Relaxed point defects in Hf3AlC2 (P63/mmc)

Each is one defect in a periodic cell, named by the atoms that it adds and removes. Nearby atoms may have rearranged, and its site needn't be the most stable one. Unless it was free, the lattice is the bulk crystal's, which may come from another functional.

One interstitial S atom (Al14C28Hf42S), relaxed in r2SCAN with the lattice free:
85
Lattice="8.22 -2.8378 -0.0001 1.6376 -8.5318 -0.0002 0.0011 -0.0008 -19.5925" pbc="T T T"
Hf 1.644 -8.514 -19.583
Hf 4.943 -8.519 -19.55
Hf 8.231 -8.52 -19.567
Hf 3.297 -5.665 -19.555
Hf 6.591 -5.658 -19.567
Hf 1.648 -2.826 -19.565
Hf 4.945 -2.823 -19.576
C 8.226 -10.409 -18.184
C 3.293 -7.57 -18.179
C 6.584 -7.56 -18.179
C 1.652 -4.723 -18.175
C 4.943 -4.72 -18.181
C 8.23 -4.716 -18.181
C 3.304 -1.879 -18.175
Hf 6.586 -9.461 -17.002
Hf 1.652 -6.623 -17.006
Hf 4.941 -6.617 -17.003
Hf 8.228 -6.617 -17.004
Hf 3.297 -3.772 -17
Hf 6.586 -3.77 -17.007
Hf 1.653 -0.932 -17.003
Al 1.652 -8.517 -14.666
Al 4.941 -8.516 -14.666
Al 8.231 -8.512 -14.666
Al 3.29 -5.673 -14.666
Al 6.582 -5.675 -14.666
Al 1.648 -2.831 -14.665
Al 4.94 -2.815 -14.666
Hf 6.585 -9.462 -12.329
Hf 1.651 -6.623 -12.326
Hf 4.94 -6.618 -12.328
Hf 8.228 -6.618 -12.328
Hf 3.296 -3.773 -12.331
Hf 6.585 -3.771 -12.324
Hf 1.652 -0.933 -12.328
C 3.292 -7.571 -11.153
C 6.583 -7.561 -11.152
C 1.651 -4.724 -11.156
C 4.942 -4.721 -11.15
C 8.229 -4.717 -11.15
C 3.303 -1.88 -11.156
C 8.225 -10.41 -11.147
Hf 4.942 -8.52 -9.781
Hf 8.23 -8.521 -9.764
Hf 3.296 -5.666 -9.776
Hf 6.59 -5.659 -9.764
Hf 1.647 -2.827 -9.766
Hf 4.944 -2.824 -9.755
Hf 1.643 -8.516 -9.748
C 6.591 -9.48 -8.389
C 1.642 -6.64 -8.364
C 4.949 -6.609 -8.414
C 8.235 -6.604 -8.4
C 3.297 -3.777 -8.406
C 1.635 -0.932 -8.404
C 6.587 -3.756 -8.347
Hf 6.599 -7.564 -7.254
Hf 3.34 -7.554 -7.244
Hf 1.66 -4.73 -7.231
Hf 4.928 -4.725 -7.19
Hf 3.266 -1.874 -7.222
Hf 8.202 -10.401 -7.125
Hf 8.223 -4.724 -7.148
Al 2.694 -8.864 -4.869
Al 5.4 -8.699 -4.87
Al 8.249 -8.153 -4.869
Al 6.195 -6.047 -4.87
Al 3.224 -5.715 -4.869
S 6.843 -3.449 -4.868
Al 1.659 -3.012 -4.869
Al 4.424 -2.939 -4.869
Hf 8.202 -10.399 -2.614
Hf 8.222 -4.721 -2.59
Hf 3.34 -7.552 -2.495
Hf 6.599 -7.562 -2.485
Hf 1.66 -4.727 -2.508
Hf 4.928 -4.723 -2.549
Hf 3.265 -1.872 -2.517
C 1.642 -6.638 -1.375
C 6.586 -3.754 -1.391
C 6.59 -9.479 -1.349
C 4.948 -6.607 -1.325
C 8.235 -6.602 -1.339
C 3.297 -3.775 -1.332
C 1.635 -0.929 -1.334
